Relaxed structures from a DFT study of the gas-phase ligand exchange WCl5 + Zn(C2H5)2 → W(C2H5)Cl4 + Zn(C2H5)Cl

They can include metastable forms and fragments. Learned potentials proposed many of the starting structures.

A free molecule (2 C, 4 Cl, 5 H and 1 W atoms, doublet), relaxed in ωB97X-D3(BJ):
12
pbc="F F F"
W 0.91 0.152 0.998
C 0.171 -0.246 -0.91
H 0.584 0.458 -1.646
H 0.398 -1.278 -1.209
C -1.34 -0.036 -0.718
H -1.579 0.995 -0.414
H -1.858 -0.221 -1.673
H -1.764 -0.732 0.021
Cl 0.681 -2.1 1.43
Cl 1.172 2.337 0.316
Cl -0.511 0.721 2.634
Cl 3.136 -0.051 1.171

The products' complex (4 C, 5 Cl, 10 H, 1 W and 1 Zn atoms, doublet), relaxed in ωB97X-D3(BJ):
21
pbc="F F F"
W 1.837 -0.95 0.647
Cl 0.809 0.855 -0.577
Cl 2.581 -2.732 1.833
Cl 0.925 0.178 2.585
Cl 3.803 0.123 0.612
Cl -0.545 -1.804 0.735
Zn -1.035 0.481 1.122
C 1.713 -2.147 -1.074
H 1.54 -3.191 -0.774
H 2.821 -2.048 -1.227
C 0.945 -1.802 -2.339
H -0.135 -1.771 -2.128
H 1.241 -0.827 -2.75
H 1.117 -2.572 -3.108
C -2.557 1.705 1.249
H -3.422 1.244 0.742
H -2.84 1.795 2.312
C -2.261 3.088 0.655
H -1.418 3.582 1.166
H -1.992 3.026 -0.413
H -3.128 3.767 0.732

The products' complex (4 C, 5 Cl, 10 H, 1 W and 1 Zn atoms, doublet), relaxed in ωB97X-V:
21
pbc="F F F"
W 1.825 -0.966 0.627
Cl 0.81 0.851 -0.605
Cl 2.547 -2.761 1.825
Cl 0.943 0.182 2.586
Cl 3.803 0.111 0.626
Cl -0.572 -1.799 0.737
Zn -1.027 0.495 1.151
C 1.696 -2.151 -1.078
H 1.594 -3.211 -0.797
H 2.806 -1.951 -1.162
C 0.957 -1.839 -2.367
H -0.13 -1.88 -2.191
H 1.203 -0.844 -2.762
H 1.201 -2.592 -3.135
C -2.549 1.725 1.266
H -3.412 1.255 0.762
H -2.834 1.816 2.33
C -2.271 3.111 0.667
H -1.433 3.619 1.176
H -2.007 3.052 -0.403
H -3.149 3.777 0.747

The reactants' complex (4 C, 5 Cl, 10 H, 1 W and 1 Zn atoms, doublet), relaxed in ωB97X-D3(BJ):
21
pbc="F F F"
W 0.865 -1.275 2.26
Cl 2.418 -0.527 3.675
Cl 0.451 0.917 1.65
Cl 1.578 -1.685 0.177
Cl 1.408 -3.429 2.82
Cl -1.192 -1.516 3.035
Zn -0.389 0.337 -1.106
C 0.947 1.527 -1.906
H 0.808 1.523 -3.002
H 0.689 2.554 -1.586
C 2.418 1.243 -1.57
H 2.741 0.256 -1.943
H 2.598 1.248 -0.482
H 3.1 1.99 -2.012
C -1.897 -0.783 -0.523
H -2.377 -1.221 -1.418
H -1.525 -1.658 0.043
C -2.949 -0.032 0.307
H -3.764 -0.689 0.658
H -3.42 0.778 -0.276
H -2.509 0.442 1.201
